Relaxed point defects in ZnMgAl2Ga2Te2Se6 (C2)

Each is one defect in a periodic cell, named by the atoms that it adds and removes. Nearby atoms may have rearranged, and its site needn't be the most stable one. Unless it was free, the lattice is the bulk crystal's, which may come from another functional.

One Se vacancy (Al8Ga8Mg4Se23Te8Zn4, charge +2), relaxed in r2SCAN+rVV10:
55
Lattice="-8.2416 0 7.9882 -8.1988 0 -8.0595 -0.0214 -11.0588 8.0238" pbc="T T T"
Se -8.182 -1.309 -5.958
Mg -8.105 -5.362 -4.054
Se -8.236 -1.353 -2.062
Se -8.13 -6.925 -2.022
Ga -6.136 -2.587 -2.044
Se -4.05 -1.37 -1.986
Se -12.287 -1.318 -2.015
Te -10.239 -3.941 -0.204
Al -8.215 -5.566 -0.082
Zn -12.328 -5.519 -0.017
Al -12.295 -0.014 -0.018
Al -4.119 -0.017 -0.023
Te -6.159 -3.978 0.201
Se -12.406 -1.374 1.921
Se -4.192 -1.363 1.949
Ga -6.778 -8.558 1.986
Se -12.321 -6.882 2.014
Se -8.348 -6.815 1.97
Ga -10.297 -2.562 2.007
Ga -2.092 -2.514 2.007
Se -8.207 -1.323 2.064
Mg -12.356 -10.843 3.939
Se -10.158 -9.492 3.926
Al -12.31 -5.347 3.862
Se -14.244 -3.903 3.912
Al -8.279 -10.978 4.044
Mg -4.107 -10.885 3.988
Mg -8.177 -5.279 4.049
Se -10.377 -3.923 3.996
Se -2.019 -3.866 4.026
Se -5.99 -3.843 3.976
Se -6.339 -9.503 4.077
Al -4.001 -4.9 4.626
Se -12.349 -6.892 5.73
Ga -10.226 -8.115 5.905
Se -4.145 -6.856 5.889
Se -8.291 -1.277 5.862
Ga -2.018 -8.127 5.96
Se -8.141 -6.899 6.011
Ga -6.205 -2.487 6.01
Zn -12.301 -5.196 7.387
Te -14.368 -9.438 7.721
Te -6.163 -9.465 7.799
Te -10.167 -3.898 7.804
Zn -8.267 -10.996 8.021
Zn -0.064 -11.04 7.999
Al -8.189 -5.575 7.994
Te -10.356 -9.38 8.171
Te -2.116 -9.441 8.193
Te -6.195 -3.915 8.189
Ga -6.216 -8.131 10.026
Se -8.289 -6.897 9.963
Se -10.223 -9.428 11.926
Al -8.27 -10.859 11.963
Se -6.323 -9.457 12.042

One Se vacancy (Al8Ga8Mg4Se23Te8Zn4, charge -2), relaxed in r2SCAN+rVV10:
55
Lattice="-8.2416 0 7.9882 -8.1988 0 -8.0595 -0.0214 -11.0588 8.0238" pbc="T T T"
Se -8.187 -1.321 -6.043
Mg -8.185 -5.248 -4.056
Se -8.057 -1.279 -2.159
Se -8.189 -6.844 -2.038
Ga -6.029 -2.676 -1.975
Se -12.338 -1.389 -2.017
Se -3.972 -1.38 -1.982
Te -10.284 -3.902 -0.235
Al -8.262 -5.541 -0.013
Al -4.095 -0.012 -0.032
Te -6.174 -4.052 0.228
Zn -4.273 -5.821 1.589
Ga -5.829 -7.804 1.701
Se -8.237 -6.927 1.896
Se -12.338 -6.816 1.947
Se -12.373 -1.334 1.906
Se -4.127 -1.349 1.938
Ga -10.301 -2.58 1.993
Ga -2.04 -2.649 2.017
Se -8.236 -1.273 2.036
Se -6.232 -9.401 3.778
Al -8.103 -10.876 3.898
Se -10.125 -9.55 3.909
Al -12.284 -5.409 3.918
Mg -8.158 -5.342 3.892
Al -3.971 -5.122 3.894
Se -14.208 -3.928 3.937
Mg -12.333 -10.883 3.969
Mg -4.17 -10.848 4.005
Se -10.354 -3.947 3.978
Se -6.067 -3.836 4.042
Se -2.028 -3.681 4.201
Ga -10.305 -8.074 5.819
Se -12.322 -6.829 5.781
Se -4.133 -6.728 5.774
Ga -2.091 -8.036 5.926
Se -8.398 -1.283 5.87
Se -8.173 -6.896 5.966
Ga -6.298 -2.51 5.992
Te -14.424 -9.499 7.642
Te -6.146 -9.44 7.762
Al -12.408 -11.05 7.939
Zn -8.26 -10.988 7.947
Zn -4.205 -5.466 7.908
Zn -0.057 -10.988 7.996
Al -8.351 -5.579 7.952
Te -10.631 -4.348 8.042
Te -10.371 -9.421 8.077
Te -2.133 -9.396 8.15
Te -6.339 -3.931 8.173
Ga -6.199 -8.11 10.002
Se -8.277 -6.875 9.978
Se -10.238 -9.427 11.928
Al -8.299 -10.863 11.976
Se -6.32 -9.474 11.995

One Se vacancy (Al8Ga8Mg4Se23Te8Zn4, charge +1, atomic moments summing to 0.4 μB), loosely relaxed in r2SCAN+rVV10:
55
Lattice="-8.2416 0 7.9882 -8.1988 0 -8.0595 -0.0214 -11.0588 8.0238" pbc="T T T"
Se -8.159 -1.267 -5.983
Mg -8.124 -5.336 -4.07
Se -8.236 -1.358 -2.072
Se -8.16 -6.902 -2.03
Ga -6.13 -2.583 -2.038
Se -4.048 -1.352 -1.998
Se -12.313 -1.318 -2.017
Te -10.284 -3.946 -0.234
Al -8.247 -5.552 -0.082
Al -12.298 -0.013 -0.029
Al -4.104 -0.015 -0.023
Te -6.175 -3.978 0.202
Se -12.377 -1.36 1.925
Se -4.139 -1.369 1.936
Ga -6.854 -8.587 1.975
Se -12.335 -6.886 2.024
Se -8.369 -6.802 1.971
Ga -10.284 -2.608 2.007
Ga -2.041 -2.553 1.998
Se -8.222 -1.313 2.054
Mg -12.347 -10.864 3.934
Se -10.155 -9.498 3.927
Al -12.304 -5.347 3.869
Se -14.236 -3.906 3.922
Al -8.253 -10.968 4.037
Mg -4.109 -10.853 3.981
Mg -8.145 -5.267 4.04
Se -10.373 -3.934 4.029
Se -5.985 -3.868 3.95
Se -2.005 -3.881 3.974
Se -6.336 -9.467 4.085
Al -3.967 -4.671 5.034
Se -12.344 -6.898 5.734
Se -4.16 -6.941 5.841
Ga -10.228 -8.128 5.912
Ga -2.049 -8.129 5.944
Se -8.3 -1.275 5.873
Se -8.156 -6.899 6.009
Ga -6.23 -2.534 5.954
Zn -12.313 -5.22 7.418
Te -14.344 -9.4 7.71
Te -6.16 -9.47 7.809
Te -10.179 -3.907 7.758
Zn -8.267 -11.003 8.009
Zn -0.032 -10.992 7.974
Al -8.192 -5.571 7.99
Zn -4.148 -5.608 7.977
Te -10.352 -9.386 8.188
Te -2.11 -9.44 8.182
Te -6.192 -3.937 8.17
Ga -6.219 -8.14 10.042
Se -8.286 -6.901 9.96
Se -10.205 -9.438 11.906
Al -8.264 -10.871 11.969
Se -6.316 -9.468 12.057

One Se vacancy (Al8Ga8Mg4Se23Te8Zn4, charge -1, atomic moments summing to 0.5 μB), relaxed in r2SCAN+rVV10:
55
Lattice="-8.2416 0 7.9882 -8.1988 0 -8.0595 -0.0214 -11.0588 8.0238" pbc="T T T"
Se -8.182 -1.315 -6.043
Mg -8.167 -5.272 -4.057
Se -8.08 -1.287 -2.178
Se -8.175 -6.854 -2.033
Ga -6.031 -2.656 -2.02
Se -12.311 -1.358 -2.022
Se -3.967 -1.382 -1.978
Te -10.302 -3.91 -0.239
Zn -8.21 -10.959 -0.062
Al -8.28 -5.543 -0.025
Al -4.093 -0.007 -0.031
Te -6.202 -4.036 0.195
Zn -4.35 -5.811 1.426
Ga -5.931 -7.825 1.847
Se -8.256 -6.912 1.915
Se -12.391 -1.338 1.903
Se -4.135 -1.339 1.945
Se -12.329 -6.817 1.962
Ga -10.309 -2.575 1.989
Ga -2.055 -2.617 2.018
Se -8.232 -1.287 2.032
Se -6.223 -9.386 3.841
Al -8.121 -10.87 3.896
Se -10.12 -9.522 3.893
Al -12.285 -5.402 3.934
Mg -8.196 -5.327 3.923
Al -4.031 -5.189 3.939
Se -14.212 -3.929 3.914
Mg -12.326 -10.854 3.96
Mg -4.145 -10.86 4.002
Se -10.366 -3.924 3.986
Se -6.063 -3.857 3.977
Se -2.08 -3.776 4.146
Ga -10.304 -8.071 5.822
Se -12.319 -6.817 5.811
Se -4.14 -6.785 5.77
Ga -2.062 -8.063 5.916
Se -8.324 -1.277 5.876
Se -8.173 -6.893 5.973
Ga -6.235 -2.522 5.966
Te -14.368 -9.42 7.708
Te -6.145 -9.443 7.775
Zn -8.253 -10.999 7.946
Zn -4.213 -5.483 7.918
Al -12.375 -11.039 7.955
Al -8.354 -5.588 7.961
Te -10.345 -9.409 8.079
Te -2.116 -9.403 8.145
Te -10.644 -4.332 8.053
Te -6.336 -3.936 8.143
Ga -6.19 -8.109 10.012
Se -8.272 -6.882 9.978
Se -10.223 -9.438 11.916
Al -8.277 -10.868 11.964
Se -6.316 -9.463 12.013

One Te vacancy (Al8Ga8Mg4Se24Te7Zn4, charge +2), relaxed in r2SCAN+rVV10:
55
Lattice="-8.2416 0 7.9882 -8.1988 0 -8.0595 -0.0214 -11.0588 8.0238" pbc="T T T"
Se -8.229 -1.328 -5.962
Mg -8.313 -5.317 -4.009
Ga -6.117 -2.171 -2.535
Se -8.249 -1.261 -2.138
Se -8.155 -6.918 -1.969
Se -12.245 -1.345 -2.038
Se -4.005 -1.332 -1.993
Te -10.213 -3.86 -0.244
Al -12.338 -0.009 -0.067
Al -8.722 -5.873 0.034
Se -4.26 -1.403 1.912
Se -12.39 -1.337 1.923
Ga -6.191 -8.184 1.996
Ga -2.135 -2.562 2.042
Ga -10.298 -2.541 2.025
Se -8.177 -1.35 2.048
Se -4.146 -6.865 2.146
Se -12.322 -6.815 2.067
Se -8.221 -6.84 2.056
Mg -12.37 -10.874 3.92
Al -8.279 -10.847 3.915
Mg -4.077 -10.783 3.949
Se -10.207 -9.438 3.866
Se -6.058 -3.89 3.903
Se -6.309 -9.465 4.033
Al -12.283 -5.344 3.977
Al -4.143 -5.325 4.02
Se -14.316 -4.001 3.999
Se -10.411 -3.865 4.036
Mg -8.231 -5.227 4.066
Se -2.227 -3.885 4.057
Ga -2.076 -8.168 5.924
Ga -10.243 -8.137 5.893
Se -12.354 -6.864 5.872
Se -4.123 -6.834 5.908
Ga -6.134 -2.569 5.928
Se -8.227 -1.313 5.873
Se -8.175 -6.874 6.018
Te -14.392 -9.458 7.754
Te -6.165 -9.393 7.801
Te -10.279 -3.897 7.788
Al -4.182 -11.031 8.038
Zn -11.903 -5.845 8.029
Al -8.216 -5.526 7.994
Zn -4.148 -5.498 8
Zn -8.213 -10.978 8.05
Te -10.328 -9.448 8.131
Te -2.106 -9.47 8.169
Te -6.2 -3.892 8.17
Se -8.303 -6.846 9.984
Ga -6.22 -8.082 10.055
Se -10.142 -9.448 11.893
Al -8.209 -10.901 11.981
Se -6.308 -9.431 12.053
Zn -8.26 -11.052 15.998

One Te vacancy (Al8Ga8Mg4Se24Te7Zn4, charge -2), relaxed in r2SCAN+rVV10:
55
Lattice="-8.2416 0 7.9882 -8.1988 0 -8.0595 -0.0214 -11.0588 8.0238" pbc="T T T"
Se -8.263 -1.346 -5.988
Mg -8.174 -5.282 -4.105
Se -8.418 -1.243 -2.169
Se -8.043 -6.79 -2.061
Se -12.24 -1.343 -2.032
Se -4.354 -1.503 -1.854
Ga -6.563 -2.984 -1.62
Al -7.293 -5.28 -0.176
Te -9.946 -4.019 -0.181
Zn -12.167 -5.44 -0.056
Zn -8.217 -11.039 -0.046
Zn -4.773 -5.593 0.022
Al -4.146 -0.04 -0.036
Se -8.103 -6.682 1.77
Ga -10.243 -2.599 1.928
Se -12.323 -1.342 1.905
Se -12.326 -6.805 2.03
Ga -2.154 -2.625 1.992
Se -8.185 -1.27 2.006
Se -4.216 -1.336 1.976
Ga -6.187 -8.095 2.112
Se -4.075 -6.899 2.148
Se -10.169 -9.377 3.843
Al -12.386 -5.304 3.933
Mg -8.256 -5.297 3.903
Se -6.04 -3.936 3.91
Al -8.292 -10.906 3.962
Mg -12.321 -10.806 3.959
Se -6.311 -9.542 4.037
Al -4.098 -5.379 3.991
Se -14.296 -3.877 3.966
Se -10.415 -3.881 3.985
Se -2.189 -3.92 4.041
Mg -4.165 -11.018 4.135
Se -12.333 -6.82 5.792
Ga -10.274 -8.054 5.86
Se -4.069 -6.814 5.931
Ga -6.127 -2.577 5.918
Se -8.213 -1.317 5.862
Ga -1.936 -8.018 5.991
Se -8.176 -6.831 5.969
Te -14.378 -9.447 7.835
Te -6.161 -9.421 7.815
Te -10.53 -4.069 7.84
Zn -8.287 -10.976 7.897
Al -8.335 -5.488 7.95
Al -12.338 -11.046 7.966
Te -10.35 -9.37 8.116
Te -6.199 -3.939 8.128
Te -2.103 -9.463 8.162
Se -8.313 -6.857 9.923
Ga -6.212 -8.059 10.018
Al -8.235 -10.887 11.971
Se -10.221 -9.526 12.045
Se -6.319 -9.433 12.028

One Te vacancy (Al8Ga8Mg4Se24Te7Zn4, charge +1, atomic moments summing to 0.5 μB), relaxed in r2SCAN+rVV10:
55
Lattice="-8.2416 0 7.9882 -8.1988 0 -8.0595 -0.0214 -11.0588 8.0238" pbc="T T T"
Se -8.235 -1.322 -5.941
Mg -8.288 -5.331 -4.013
Ga -6.085 -1.839 -3.04
Se -8.29 -1.294 -2.107
Se -8.168 -6.935 -1.968
Se -12.243 -1.333 -2.028
Se -3.952 -1.36 -1.93
Te -10.22 -3.865 -0.243
Zn -12.347 -5.502 -0.053
Zn -8.236 -11.047 -0.027
Al -8.775 -5.915 0.035
Al -4.142 0.001 -0.001
Se -4.246 -1.378 1.945
Se -12.378 -1.329 1.929
Ga -6.197 -8.19 2.018
Ga -10.299 -2.545 2.031
Se -8.182 -1.345 2.049
Se -12.312 -6.851 2.052
Se -4.155 -6.858 2.144
Se -8.205 -6.815 2.07
Ga -2.136 -2.55 2.056
Mg -12.349 -10.847 3.939
Se -10.182 -9.428 3.863
Se -6.059 -3.882 3.915
Al -8.271 -10.883 3.997
Mg -4.09 -10.841 4.038
Al -12.325 -5.362 3.958
Al -4.147 -5.324 4.02
Se -14.324 -4.102 4.047
Se -10.432 -3.889 4.025
Se -6.307 -9.449 4.052
Mg -8.239 -5.211 4.079
Se -2.219 -3.907 4.054
Ga -2.084 -8.173 5.922
Ga -10.226 -8.141 5.89
Se -12.331 -6.882 5.867
Se -4.137 -6.834 5.906
Ga -6.13 -2.56 5.944
Se -8.223 -1.302 5.881
Se -8.16 -6.865 6.024
Te -14.395 -9.463 7.771
Te -6.162 -9.416 7.814
Te -10.287 -3.893 7.797
Al -12.342 -11.056 7.971
Zn -8.216 -11.012 8.004
Zn -11.898 -5.857 8.018
Al -8.219 -5.518 8.001
Te -10.313 -9.436 8.137
Te -2.109 -9.445 8.179
Te -6.197 -3.887 8.186
Se -8.306 -6.861 9.97
Ga -6.22 -8.095 10.05
Se -10.166 -9.455 11.894
Al -8.226 -10.899 11.98
Se -6.317 -9.436 12.061

One Te vacancy (Al8Ga8Mg4Se24Te7Zn4, charge -1, atomic moments summing to 0.6 μB), relaxed in r2SCAN+rVV10:
55
Lattice="-8.2416 0 7.9882 -8.1988 0 -8.0595 -0.0214 -11.0588 8.0238" pbc="T T T"
Se -8.257 -1.345 -5.964
Mg -8.198 -5.292 -4.12
Se -8.038 -6.794 -2.068
Se -8.324 -1.295 -2.118
Se -12.238 -1.359 -2.024
Se -4.297 -1.507 -1.857
Ga -6.412 -2.955 -1.71
Al -7.456 -5.245 -0.21
Te -9.967 -3.979 -0.196
Zn -12.174 -5.458 -0.077
Zn -4.661 -5.479 -0.044
Al -12.321 -0.013 -0.048
Al -4.151 -0.03 -0.018
Se -8.095 -6.667 1.732
Se -12.331 -1.368 1.917
Se -12.321 -6.809 2.029
Ga -10.237 -2.591 1.957
Ga -2.157 -2.598 2.01
Se -8.171 -1.291 2.04
Se -4.237 -1.347 1.974
Ga -6.192 -8.113 2.06
Se -4.133 -6.812 2.058
Se -10.167 -9.41 3.897
Al -12.381 -5.313 3.927
Mg -8.254 -5.304 3.9
Se -6.056 -3.928 3.922
Al -8.267 -10.92 3.993
Mg -12.335 -10.827 3.967
Se -6.307 -9.515 4.027
Al -4.113 -5.357 3.977
Se -14.303 -3.877 3.962
Se -10.417 -3.899 3.994
Se -2.194 -3.916 4.037
Mg -4.167 -11.001 4.114
Se -12.396 -6.814 5.809
Ga -10.306 -8.062 5.912
Se -4.063 -6.821 5.901
Ga -6.134 -2.575 5.933
Se -8.223 -1.321 5.878
Ga -1.938 -8.037 5.996
Se -8.21 -6.845 5.965
Te -14.383 -9.474 7.812
Te -6.164 -9.417 7.809
Te -10.492 -4.016 7.827
Zn -8.268 -10.992 7.951
Zn -0.03 -11.049 8.025
Al -8.331 -5.51 7.951
Te -10.353 -9.403 8.148
Te -6.203 -3.957 8.133
Te -2.105 -9.457 8.182
Se -8.321 -6.874 9.921
Ga -6.213 -8.069 10.024
Al -8.236 -10.889 11.989
Se -10.222 -9.522 12.043
Se -6.319 -9.435 12.034

One Mg vacancy (Al8Ga8Mg3Se24Te8Zn4, charge -2), relaxed in r2SCAN+rVV10:
55
Lattice="-8.2416 0 7.9882 -8.1988 0 -8.0595 -0.0214 -11.0588 8.0238" pbc="T T T"
Se -8.213 -1.299 -5.954
Mg -8.212 -5.299 -4.051
Ga -6.124 -2.586 -2.08
Se -8.198 -1.291 -2.144
Se -8.147 -6.863 -2.016
Se -12.276 -1.354 -2.037
Se -4.041 -1.334 -2.008
Te -10.233 -3.931 -0.218
Zn -12.325 -5.501 -0.057
Al -12.331 -0.021 -0.059
Al -8.222 -5.585 0.026
Zn -4.104 -5.501 -0.023
Te -6.195 -3.919 0.135
Se -12.374 -1.354 1.918
Ga -6.269 -8.007 2.008
Se -8.258 -6.753 2.041
Ga -2.094 -2.583 2.033
Se -4.174 -1.328 1.954
Se -12.349 -6.84 2.058
Se -4.105 -6.836 2.087
Ga -10.317 -2.677 2.08
Se -8.243 -1.33 2.069
Se -14.275 -3.928 3.908
Al -8.227 -10.859 3.972
Mg -12.33 -10.838 3.973
Mg -4.137 -10.837 3.966
Se -10.167 -9.446 3.963
Se -6.297 -9.439 3.993
Al -12.28 -5.313 3.966
Al -4.174 -5.307 3.98
Se -6.151 -4.053 3.962
Se -10.311 -4.05 3.987
Se -2.186 -3.919 4.04
Ga -10.187 -8.005 5.939
Se -12.355 -6.837 5.864
Se -8.196 -6.756 5.895
Se -4.102 -6.832 5.891
Ga -6.135 -2.675 5.864
Se -8.207 -1.324 5.882
Ga -2.03 -8.09 5.968
Te -14.37 -9.448 7.804
Te -6.18 -9.438 7.808
Te -10.258 -3.917 7.804
Zn -16.442 -11.036 7.93
Al -8.234 -5.588 7.91
Zn -8.265 -11.034 8.005
Al -4.136 -11.049 7.996
Te -10.337 -9.449 8.125
Te -2.09 -9.446 8.19
Te -6.223 -3.936 8.156
Ga -6.225 -8.091 10.04
Se -8.302 -6.857 9.958
Al -8.249 -10.919 11.996
Se -10.182 -9.472 11.97
Se -6.323 -9.467 12.031

One Mg vacancy (Al8Ga8Mg3Se24Te8Zn4, charge -1, atomic moments summing to 0.6 μB), relaxed in r2SCAN+rVV10:
55
Lattice="-8.2416 0 7.9882 -8.1988 0 -8.0595 -0.0214 -11.0588 8.0238" pbc="T T T"
Se -8.208 -1.307 -5.955
Mg -8.182 -5.285 -4.066
Ga -6.109 -2.567 -2.064
Se -8.196 -1.302 -2.141
Se -8.129 -6.85 -2.024
Se -12.299 -1.362 -2.014
Se -4.021 -1.32 -1.989
Te -10.266 -3.915 -0.231
Al -8.225 -5.544 -0.013
Zn -4.114 -5.512 -0.024
Al -12.337 -0.021 -0.038
Te -6.193 -3.911 0.16
Se -12.382 -1.352 1.948
Ga -6.267 -8.017 2.024
Se -12.347 -6.855 2.048
Se -8.316 -6.784 2
Ga -2.091 -2.579 2.03
Se -4.169 -1.324 1.971
Se -4.119 -6.842 2.087
Ga -10.313 -2.627 2.063
Se -8.234 -1.321 2.073
Se -10.174 -9.451 3.948
Se -10.21 -4.163 3.88
Se -6.141 -4.039 3.937
Se -14.232 -3.908 3.917
Al -8.237 -10.866 3.974
Mg -12.338 -10.836 3.995
Mg -4.141 -10.811 3.989
Se -6.316 -9.429 4.007
Al -12.279 -5.339 3.964
Al -4.163 -5.319 3.986
Se -2.177 -3.927 4.039
Ga -10.187 -8.025 5.934
Se -12.347 -6.843 5.864
Se -8.199 -6.765 5.89
Se -4.103 -6.834 5.896
Ga -6.16 -2.677 5.873
Se -8.231 -1.329 5.875
Ga -2.016 -8.071 5.961
Te -14.381 -9.445 7.808
Te -6.178 -9.434 7.806
Te -10.27 -3.936 7.792
Zn -16.441 -11.048 7.93
Al -8.237 -5.597 7.91
Zn -8.261 -11.034 8
Al -4.135 -11.033 8.024
Zn -4.15 -5.506 8.003
Te -10.332 -9.454 8.134
Te -2.067 -9.423 8.197
Te -6.235 -3.934 8.164
Ga -6.234 -8.1 10.043
Se -8.31 -6.861 9.957
Al -8.253 -10.901 12.002
Se -10.185 -9.454 11.966
Se -6.326 -9.457 12.047

One Zn vacancy (Al8Ga8Mg4Se24Te8Zn3, charge -2), relaxed in r2SCAN+rVV10:
55
Lattice="-8.2416 0 7.9882 -8.1988 0 -8.0595 -0.0214 -11.0588 8.0238" pbc="T T T"
Se -8.247 -1.268 -5.942
Mg -8.227 -5.295 -4.031
Ga -6.133 -2.562 -2.074
Se -8.219 -1.305 -2.112
Se -8.183 -6.877 -2.016
Se -12.25 -1.328 -2.031
Se -4.07 -1.325 -1.986
Te -10.252 -3.931 -0.205
Al -8.226 -5.562 -0.035
Zn -4.081 -5.507 0.001
Te -6.187 -3.944 0.131
Se -12.374 -1.316 1.917
Ga -6.196 -8.189 1.961
Se -8.261 -6.867 1.953
Se -12.319 -6.837 2.04
Ga -10.309 -2.553 2.003
Se -8.213 -1.313 2.04
Se -4.196 -1.329 1.97
Se -4.122 -6.868 2.086
Ga -2.061 -2.504 2.114
Se -10.159 -9.441 3.937
Se -14.28 -3.92 3.905
Se -6.033 -3.949 3.935
Al -8.231 -10.926 3.961
Mg -12.344 -10.817 3.962
Mg -4.121 -10.818 3.997
Al -12.34 -5.355 3.954
Al -4.121 -5.398 3.997
Mg -8.222 -5.289 3.969
Se -10.411 -3.912 4.012
Se -6.308 -9.449 4.053
Se -2.214 -3.948 4.068
Ga -10.274 -8.111 5.933
Se -4.114 -6.87 5.907
Se -12.355 -6.832 5.87
Ga -6.192 -2.495 5.882
Se -8.2 -1.251 5.878
Ga -2.046 -8.205 6.026
Se -8.205 -6.842 6.021
Te -14.552 -9.598 7.838
Te -6.148 -9.45 7.824
Te -10.278 -3.878 7.854
Al -12.436 -11.002 7.951
Zn -8.24 -11.024 7.989
Al -4.055 -11.011 8.029
Al -8.245 -5.484 7.989
Zn -4.15 -5.505 7.979
Te -1.928 -9.626 8.126
Te -10.334 -9.45 8.148
Te -6.206 -3.884 8.118
Ga -6.209 -8.103 10.038
Se -8.279 -6.837 9.96
Se -10.175 -9.452 11.917
Al -8.246 -10.927 12.011
Se -6.327 -9.433 12.035

One Ga vacancy (Al8Ga7Mg4Se24Te8Zn4, charge -3), loosely relaxed in r2SCAN+rVV10:
55
Lattice="-8.2416 0 7.9882 -8.1988 0 -8.0595 -0.0214 -11.0588 8.0238" pbc="T T T"
Se -8.213 -1.287 -5.94
Mg -8.237 -5.293 -4.053
Ga -6.141 -2.595 -2.051
Se -8.247 -1.38 -2.121
Se -8.182 -6.84 -2.02
Se -12.267 -1.387 -2.049
Se -4.068 -1.342 -2.036
Te -10.254 -3.892 -0.23
Zn -12.303 -5.504 -0.055
Al -8.275 -5.6 0.065
Zn -4.065 -5.562 0.141
Te -6.194 -3.984 0.121
Se -8.286 -6.947 1.893
Se -12.365 -1.313 1.902
Se -4.176 -1.308 1.943
Ga -10.321 -2.564 1.996
Ga -2.068 -2.537 2.039
Se -12.33 -6.856 2.058
Se -4.067 -6.866 2.123
Se -8.215 -1.301 2.07
Mg -8.212 -5.414 3.81
Al -4.044 -5.389 3.884
Se -14.262 -3.948 3.916
Al -8.139 -10.868 4.034
Mg -12.378 -10.835 3.99
Mg -4.306 -10.759 3.957
Se -10.185 -9.515 3.962
Al -12.305 -5.364 3.969
Se -6.039 -3.975 3.954
Se -10.374 -3.927 3.995
Se -6.38 -9.424 4.06
Se -2.17 -3.85 4.059
Ga -10.266 -8.121 5.922
Se -12.32 -6.808 5.891
Se -4.09 -6.803 5.891
Ga -6.156 -2.597 5.907
Se -8.233 -1.32 5.876
Ga -2.037 -8.105 5.965
Se -8.203 -6.844 5.994
Te -6.165 -9.427 7.793
Te -10.283 -3.878 7.798
Zn -16.297 -10.975 7.938
Al -12.478 -11.024 7.912
Al -4.126 -11.056 7.963
Zn -8.245 -11.044 7.952
Te -14.341 -9.377 7.99
Al -8.275 -5.517 7.967
Te -10.338 -9.495 8.124
Te -2.072 -9.494 8.163
Te -6.215 -3.935 8.151
Ga -6.228 -8.113 10.035
Se -8.31 -6.861 9.951
Al -8.272 -10.887 12.009
Se -10.228 -9.495 11.971
Se -6.35 -9.428 12.068

One Ga vacancy (Al8Ga7Mg4Se24Te8Zn4, charge -2, atomic moments summing to 0.6 μB), relaxed in r2SCAN+rVV10:
55
Lattice="-8.2416 0 7.9882 -8.1988 0 -8.0595 -0.0214 -11.0588 8.0238" pbc="T T T"
Se -8.231 -1.349 -5.959
Mg -8.247 -5.307 -4.043
Ga -6.13 -2.608 -2.068
Se -8.198 -1.317 -2.146
Se -8.161 -6.868 -2.008
Se -12.324 -1.286 -2.009
Se -4.063 -1.339 -2.035
Te -10.253 -3.855 -0.264
Zn -12.288 -5.491 -0.076
Al -8.283 -5.577 0.042
Al -4.109 -0.018 -0.049
Zn -4.07 -5.543 0.126
Te -6.2 -3.972 0.116
Se -8.356 -6.912 1.882
Se -12.362 -1.36 1.946
Se -4.186 -1.341 1.942
Se -12.316 -6.85 2.042
Ga -10.303 -2.594 2.002
Ga -2.094 -2.592 2.036
Se -4.033 -6.829 2.124
Se -8.213 -1.313 2.082
Se -6.339 -9.46 3.636
Mg -8.208 -5.405 3.821
Mg -12.353 -10.833 3.947
Se -10.162 -9.502 3.946
Al -4.051 -5.373 3.906
Se -14.267 -3.965 3.911
Al -8.164 -10.894 3.958
Mg -4.222 -10.787 3.973
Al -12.312 -5.382 3.974
Se -6.043 -3.953 3.963
Se -10.381 -3.937 4.01
Se -2.177 -3.841 4.095
Ga -10.264 -8.12 5.921
Se -12.335 -6.84 5.901
Se -4.101 -6.819 5.889
Ga -6.161 -2.591 5.928
Se -8.213 -1.263 5.908
Ga -2.036 -8.099 5.97
Se -8.183 -6.878 5.979
Te -6.17 -9.452 7.793
Te -10.276 -3.889 7.772
Al -8.264 -5.532 7.949
Zn -16.375 -10.992 7.982
Al -12.454 -11.028 8.012
Zn -8.257 -11.044 7.979
Te -10.341 -9.475 8.141
Te -2.101 -9.479 8.177
Te -6.212 -3.943 8.154
Te -14.4 -9.368 8.34
Se -8.314 -6.863 9.943
Ga -6.22 -8.073 10.023
Al -8.262 -10.873 12.004
Se -10.209 -9.47 11.963
Se -6.326 -9.431 12.045

One Al vacancy (Al7Ga8Mg4Se24Te8Zn4, charge -3), relaxed in r2SCAN+rVV10:
55
Lattice="-8.2416 0 7.9882 -8.1988 0 -8.0595 -0.0214 -11.0588 8.0238" pbc="T T T"
Se -8.223 -1.293 -5.969
Mg -8.183 -5.344 -3.95
Se -8.174 -1.331 -2.144
Ga -6.073 -2.678 -1.973
Se -12.252 -1.339 -2.007
Se -4.026 -1.324 -1.979
Se -8.249 -6.772 -1.944
Zn -12.217 -5.434 -0.11
Te -10.043 -4.132 -0.149
Zn -8.229 -10.967 -0.043
Zn -4.23 -5.415 0.025
Zn -8.234 -0.031 -0.034
Te -6.409 -4.12 0.056
Se -8.202 -6.754 1.894
Ga -10.366 -2.684 1.878
Se -12.414 -1.328 1.908
Se -12.354 -6.833 2.047
Ga -2.099 -2.581 2.044
Se -4.182 -1.337 1.95
Ga -6.288 -8.001 2.121
Se -4.092 -6.841 2.103
Se -8.258 -1.347 2.067
Se -10.157 -9.47 3.912
Mg -8.259 -5.338 3.904
Se -14.257 -3.9 3.878
Se -6.059 -3.905 3.94
Al -8.209 -10.901 3.998
Mg -4.124 -10.872 3.991
Mg -12.346 -10.845 3.965
Al -4.117 -5.352 3.99
Al -12.337 -5.342 3.954
Se -10.429 -3.892 4.029
Se -2.181 -3.903 4.048
Se -6.278 -9.499 4.06
Ga -10.265 -8.084 5.895
Ga -1.968 -8.01 5.861
Se -12.329 -6.823 5.865
Se -4.164 -6.849 5.869
Ga -6.134 -2.582 5.942
Se -8.208 -1.288 5.888
Se -8.182 -6.852 6.013
Te -6.182 -9.465 7.848
Te -14.395 -9.386 7.839
Te -10.291 -3.924 7.812
Al -12.401 -11.032 7.981
Al -4.104 -11.039 8.002
Al -8.248 -5.52 7.991
Te -10.32 -9.457 8.111
Te -2.109 -9.396 8.124
Te -6.196 -3.937 8.155
Se -8.298 -6.84 9.976
Ga -6.222 -8.088 10.064
Se -10.208 -9.504 11.909
Al -8.269 -10.904 11.964
Se -6.334 -9.463 12.059
